Relaxed structures: SrZrO3/La0.5Y0.5LuO3 on Ba0.5Sr0.5HfO3(001)

Each layer is strained to the substrate's lattice, and an alloy is one ordered cell. In a superlattice, the layers' middles were held while the interfaces relaxed.

A superlattice of the two layers (La5Lu11O72Sr13Y6Zr13), relaxed in r2SCAN:
120
Lattice="5.844 0 0 0 5.844 0 0 0 49.3499" pbc="T T T"
Lu 0.033 0.011 0.03
Zr 2.858 2.955 0.027
O 4.126 1.327 0.573
O 4.653 4.075 0.556
Y 5.748 2.635 1.993
O 0.661 0.438 2.107
O 2.133 3.184 2.052
La 2.958 5.607 2.067
O 4.761 4.011 3.481
O 4.036 1.12 3.637
Lu 5.839 0.003 4.148
Lu 2.944 2.936 4.141
O 1.83 4.747 4.62
O 1.118 1.838 4.763
La 2.866 0.291 6.202
O 3.772 2.642 6.206
Y 0.091 3.192 6.216
O 5.164 5.394 6.208
O 1.094 1.836 7.668
O 1.806 4.726 7.759
Lu 0 0 8.275
Lu 2.922 2.922 8.275
O 4.038 1.118 8.792
O 4.75 4.008 8.883
O 0.68 0.442 10.344
Y 5.761 2.646 10.344
O 2.081 3.208 10.344
La 2.974 5.562 10.344
O 4.75 4.008 11.806
O 4.038 1.118 11.896
Lu 0 0 12.413
Lu 2.922 2.922 12.413
O 1.806 4.726 12.93
O 1.094 1.836 13.021
La 2.87 0.282 14.482
O 3.763 2.636 14.482
Y 0.083 3.198 14.482
O 5.164 5.402 14.482
O 1.094 1.823 15.933
O 1.783 4.709 16.023
Lu 5.839 0.004 16.558
Lu 2.908 2.918 16.56
O 4.001 1.089 17.041
O 4.732 4.007 17.21
O 0.67 0.455 18.633
O 2.063 3.22 18.635
La 2.976 5.564 18.623
Y 5.742 2.667 18.693
O 4.697 4.038 20.15
O 4.027 1.15 20.159
Lu 5.833 0.028 20.701
Lu 2.877 2.917 20.714
O 1.039 1.854 21.293
O 1.646 4.611 21.287
Y 0.126 3.282 22.706
Sr 2.84 0.241 22.765
O 3.701 2.776 22.818
O 5.25 5.499 22.821
O 1.144 1.757 24.314
O 1.565 4.528 24.38
Zr 5.78 0.047 24.765
Zr 2.958 2.95 24.765
O 4.106 1.232 25.165
O 4.524 4.214 25.22
O 0.456 0.134 26.815
Sr 5.813 2.776 26.842
O 2.466 3.012 26.825
Sr 2.955 5.663 26.888
O 4.201 1.277 28.567
O 4.572 4.201 28.559
Zr 0.004 0.005 28.877
Zr 2.921 2.917 28.877
O 1.276 1.654 29.213
O 1.656 4.58 29.191
Sr 2.887 0.163 30.938
O 3.359 2.822 30.931
Sr 0.036 3.088 30.935
O 5.411 5.74 30.929
O 1.271 1.652 32.66
O 1.651 4.574 32.66
Zr 0 0 32.985
Zr 2.922 2.922 32.985
O 4.193 1.27 33.311
O 4.573 4.192 33.311
O 0.443 0.106 35.031
Sr 5.807 2.755 35.031
O 2.479 3.028 35.031
Sr 2.959 5.677 35.031
O 4.193 1.27 36.751
O 4.573 4.192 36.751
Zr 0 0 37.076
Zr 2.922 2.922 37.076
O 1.271 1.652 37.402
O 1.651 4.574 37.402
Sr 2.885 0.167 39.122
O 3.365 2.816 39.122
Sr 0.037 3.089 39.122
O 5.401 5.738 39.122
O 1.268 1.655 40.84
O 1.647 4.577 40.842
Zr 5.84 0.003 41.171
Zr 2.917 2.925 41.167
O 4.187 1.274 41.49
O 4.566 4.195 41.49
O 0.433 0.114 43.208
Sr 5.799 2.761 43.21
O 2.471 3.03 43.215
Sr 2.947 5.687 43.208
O 4.179 1.286 44.936
O 4.558 4.198 44.922
Zr 5.826 0.015 45.27
Zr 2.909 2.942 45.257
O 1.258 1.67 45.579
O 1.646 4.589 45.574
Sr 2.889 0.21 47.243
O 3.355 2.812 47.334
Sr 5.841 3.12 47.261
O 5.365 5.713 47.274
O 1.155 1.888 49.047
O 1.908 4.776 49.088
